Relaxed point defects in CdMg15O16 (P4/mmm)

Each is one defect in a periodic cell, named by the atoms that it adds and removes. Nearby atoms may have rearranged, and its site needn't be the most stable one. Unless it was free, the lattice is the bulk crystal's, which may come from another functional.

Cd in place of one O atom (Cd5Mg60O63, charge -3, atomic moments summing to 0.5 μB), loosely relaxed in r2SCAN:
128
Lattice="8.5126 0 0 0 8.5126 0 0 0 16.9869" pbc="T T T"
Mg 2.034 2.098 0.034
Cd 8.325 3.984 0.009
Cd 8.485 0.009 0.059
O 3.885 2.264 0.573
O 6.396 7.908 0.648
O 6.152 4.659 0.711
Mg 5.687 2.813 0.941
Mg 4.386 6.403 2.081
Mg 2.104 4.264 2.191
O 2.115 6.381 2.183
Mg 8.423 6.402 2.247
Mg 2.123 8.482 2.204
O 1.969 2.115 2.4
Mg 8.426 2.119 2.368
Mg 6.352 8.469 2.444
Mg 3.991 2.057 2.521
O 4.189 4.242 2.476
O 8.51 4.322 2.475
O 0.036 8.476 2.466
O 4.178 8.497 2.457
O 6.307 2.126 2.571
Mg 6.418 4.479 2.601
O 6.391 6.414 2.674
Mg 2.134 6.381 4.304
Mg 2.043 2.124 4.415
Mg 0.027 4.285 4.437
O 2.105 4.264 4.44
Mg 4.201 4.291 4.421
Mg 0.013 8.485 4.419
O 2.112 8.497 4.437
Mg 4.213 8.458 4.421
O 6.366 0.024 4.511
O 4.177 2.115 4.494
Mg 6.345 2.131 4.486
O 8.479 2.13 4.469
O 6.371 4.252 4.546
O 0.037 6.389 4.475
O 4.212 6.382 4.485
Mg 6.363 6.425 4.54
Mg 2.129 4.268 6.439
Mg 2.129 8.494 6.434
Mg 6.382 0.007 6.473
Mg -0.001 2.125 6.45
O 2.11 2.124 6.473
Mg 4.228 2.123 6.454
O 6.374 2.127 6.497
O 0.008 4.255 6.486
O 4.245 4.252 6.486
Mg 6.382 4.256 6.483
Mg 0.035 6.384 6.453
O 2.131 6.38 6.483
Mg 4.227 6.38 6.461
O 6.388 6.389 6.515
O 0.005 8.511 6.479
O 4.249 8.506 6.486
O 0.02 2.122 8.474
Mg 2.143 2.123 8.467
O 4.265 2.123 8.475
Mg 6.398 2.122 8.467
Mg 0.027 4.255 8.473
O 2.147 4.253 8.485
Mg 4.263 4.256 8.479
O 6.4 4.255 8.485
O 0.023 6.379 8.488
Mg 2.148 6.379 8.488
O 4.269 6.378 8.495
Mg 6.4 6.382 8.488
Mg 0.027 8.504 8.47
O 2.147 8.505 8.482
Mg 4.266 8.501 8.476
O 6.402 8.505 8.484
O 6.422 2.118 10.43
Mg 0.075 2.118 10.474
O 2.173 2.121 10.474
Mg 4.266 2.12 10.48
O 0.043 4.248 10.468
Mg 2.174 4.255 10.515
O 4.29 4.254 10.483
Mg 6.416 4.278 10.484
Mg 0.045 6.374 10.506
O 2.17 6.375 10.509
Mg 4.285 6.378 10.528
O 6.415 6.374 10.487
O 0.044 8.499 10.467
Mg 2.177 8.498 10.51
O 4.294 8.498 10.48
Mg 6.419 8.47 10.486
Mg 6.444 2.112 12.349
O 0.116 2.11 12.439
O 4.279 2.116 12.455
O 2.198 4.247 12.519
Mg 0.079 4.276 12.481
Mg 4.294 4.263 12.526
O 6.433 4.288 12.456
O 0.054 6.36 12.491
O 4.305 6.375 12.546
Mg 0.097 8.454 12.482
O 2.206 8.499 12.508
Mg 4.289 8.488 12.526
O 6.436 8.45 12.46
Mg 2.222 2.111 12.553
Mg 2.176 6.38 12.621
Mg 6.442 6.359 12.577
O 6.418 2.136 14.167
Mg 0.168 2.105 14.433
O 0.107 4.286 14.404
O 0.136 8.404 14.394
Mg 6.513 0.011 14.49
Mg 4.405 2.099 14.53
Mg 6.517 4.144 14.514
O 4.304 4.23 14.478
O 4.298 8.503 14.49
O 2.245 2.123 14.656
Mg 2.122 4.247 14.711
Mg 0.085 6.352 14.725
O 2.194 6.361 14.679
Mg 4.286 6.433 14.716
O 6.429 6.353 14.673
Mg 2.181 8.5 14.783
Cd 7.013 1.865 16.312
Cd 4.223 4.297 16.692
O 0.07 6.284 16.838
Mg 6.453 6.283 16.77
O 4.169 6.469 16.812
Cd 4.614 0.275 16.852
O 2.066 4.276 16.939
O 2.246 8.507 16.948
Mg 2.126 6.399 16.969
